Relaxed structures: Cmce Bi2TeO6(010) on P63mc ZnO(11-20)

1 cell of Bi2TeO6(010) on 1 of ZnO(11-20), with [100] along [0001]; the film is strained by +4.2% and −3.0% in the plane and −0.4% along its normal. The learned potential PET-MAD placed the film on the substrate, for up to three pairs of terminations. DFT then relaxed up to 6 Å on each side of the interface, with the rest of the substrate held and the rest of the film rigid, and the same atoms of each slab alone.

The interface (12 Bi, 64 O, 6 Te and 28 Zn atoms), relaxed in r2SCAN+rVV10:
110
Lattice="5.2019 0 0 0 5.5981 0 0 0 60.48" pbc="T T F"
O 3.242 0.98 6.878
O 0.642 4.628 6.88
Zn 5.065 0.711 7.123
Zn 2.465 4.895 7.126
Zn 2.601 1.911 8.449
Zn 0 3.692 8.447
O 0.631 1.843 8.5
O 3.232 3.761 8.498
O 3.218 0.95 10.096
Zn 5.193 0.916 10.13
O 0.618 4.651 10.097
Zn 2.592 4.683 10.131
O 0.627 1.866 11.719
Zn 2.603 1.866 11.719
Zn 0.002 3.732 11.719
O 3.228 3.732 11.719
Zn 0.002 0.933 13.335
O 3.228 0.933 13.335
O 0.627 4.665 13.335
Zn 2.603 4.665 13.335
O 0.627 1.866 14.951
Zn 2.603 1.866 14.951
Zn 0.002 3.732 14.951
O 3.228 3.732 14.951
Zn 0.002 0.933 16.567
O 3.228 0.933 16.567
O 0.627 4.665 16.567
Zn 2.603 4.665 16.567
O 0.627 1.866 18.183
Zn 2.603 1.866 18.183
Zn 0.002 3.732 18.183
O 3.228 3.732 18.183
Zn 0.002 0.933 19.799
O 3.228 0.933 19.799
O 0.627 4.665 19.799
Zn 2.603 4.665 19.799
O 0.627 1.866 21.415
Zn 2.603 1.866 21.415
Zn 0.002 3.732 21.415
O 3.228 3.732 21.415
Zn 0.009 0.941 23.039
O 3.238 0.92 23.009
O 0.637 4.677 23.01
Zn 2.609 4.656 23.039
Zn 2.598 1.851 24.607
Zn 5.199 3.744 24.606
O 0.626 1.884 24.659
O 3.227 3.712 24.659
O 3.249 0.87 26.169
O 0.648 4.724 26.17
Zn 0.013 0.985 26.306
Zn 2.614 4.609 26.306
Zn 2.59 1.705 27.792
Zn 5.19 3.887 27.792
O 0.651 2.03 27.921
O 3.251 3.564 27.92
O 3.536 0.459 28.974
O 0.934 5.133 28.973
Bi 0.055 1.186 29.978
Bi 2.655 4.407 29.978
O 2.21 0.863 31.196
O 4.809 4.728 31.196
O 3.838 2.541 32.51
O 1.237 3.047 32.51
Te 2.309 1.395 32.994
Te 4.91 4.193 32.993
O 0.787 0.212 33.463
O 3.388 5.377 33.462
O 2.333 1.873 34.801
O 4.935 3.713 34.799
Bi 4.93 1.486 35.829
Bi 2.328 4.1 35.829
O 1.025 2.796 37.11
O 3.632 2.793 37.11
O 1.031 5.595 37.105
O 3.628 5.591 37.106
Bi 2.331 1.306 38.386
Bi 4.931 4.288 38.388
O 4.925 0.908 39.419
O 2.324 4.68 39.418
O 1.055 2.768 40.733
O 3.661 2.828 40.731
Te 4.93 1.398 41.217
Te 2.33 4.194 41.213
O 3.605 0.023 41.697
O 0.994 5.561 41.699
O 4.934 1.873 43.016
O 2.334 3.713 43.013
Bi 2.329 1.486 44.043
Bi 4.929 4.1 44.044
O 1.031 2.793 45.324
O 3.626 2.796 45.324
O 1.028 5.591 45.32
O 3.632 5.595 45.319
Bi 4.932 1.306 46.6
Bi 2.33 4.288 46.602
O 2.324 0.908 47.633
O 4.925 4.68 47.632
O 3.875 2.577 48.95
O 1.274 3.01 48.95
Te 2.357 1.395 49.449
Te 4.958 4.192 49.446
O 0.823 0.247 49.961
O 3.423 5.34 49.961
O 5.055 3.605 51.249
O 2.457 1.982 51.251
Bi 4.777 1.742 52.522
Bi 2.177 3.847 52.516
O 1.198 2.398 53.583
O 3.797 3.194 53.584

The strained slab of Cmce Bi2TeO6(010) alone (12 Bi, 36 O and 6 Te atoms), relaxed in r2SCAN+rVV10:
54
Lattice="5.2019 0 0 0 5.5981 0 0 0 38.4" pbc="T T F"
O 3.504 0.378 6.859
O 0.904 5.211 6.859
Bi 5.124 1.057 7.906
Bi 2.524 4.529 7.904
O 2.212 0.807 9.185
O 4.816 4.776 9.182
O 3.846 2.539 10.481
O 1.245 3.047 10.478
Te 2.317 1.389 10.978
Te 4.919 4.197 10.976
O 0.805 0.208 11.466
O 3.406 5.379 11.467
O 2.348 1.873 12.786
O 4.949 3.712 12.784
Bi 4.944 1.485 13.814
Bi 2.342 4.1 13.814
O 1.04 2.795 15.095
O 3.647 2.793 15.095
O 1.046 5.594 15.09
O 3.643 5.59 15.091
Bi 2.346 1.305 16.371
Bi 4.945 4.287 16.372
O 4.939 0.907 17.404
O 2.338 4.679 17.402
O 1.07 2.767 18.718
O 3.676 2.827 18.716
Te 4.944 1.397 19.201
Te 2.344 4.194 19.198
O 3.62 0.022 19.682
O 1.008 5.561 19.683
O 4.949 1.873 21
O 2.349 3.712 20.998
Bi 2.343 1.485 22.028
Bi 4.943 4.1 22.028
O 1.046 2.793 23.309
O 3.64 2.795 23.309
O 1.042 5.59 23.305
O 3.647 5.594 23.304
Bi 4.947 1.305 24.585
Bi 2.345 4.287 24.587
O 2.338 0.907 25.618
O 4.939 4.679 25.617
O 3.889 2.576 26.934
O 1.288 3.01 26.934
Te 2.371 1.394 27.433
Te 4.973 4.191 27.431
O 0.837 0.246 27.946
O 3.438 5.339 27.946
O 2.472 1.982 29.235
O 5.07 3.604 29.234
Bi 4.791 1.741 30.507
Bi 2.192 3.846 30.5
O 1.212 2.398 31.567
O 3.812 3.193 31.569
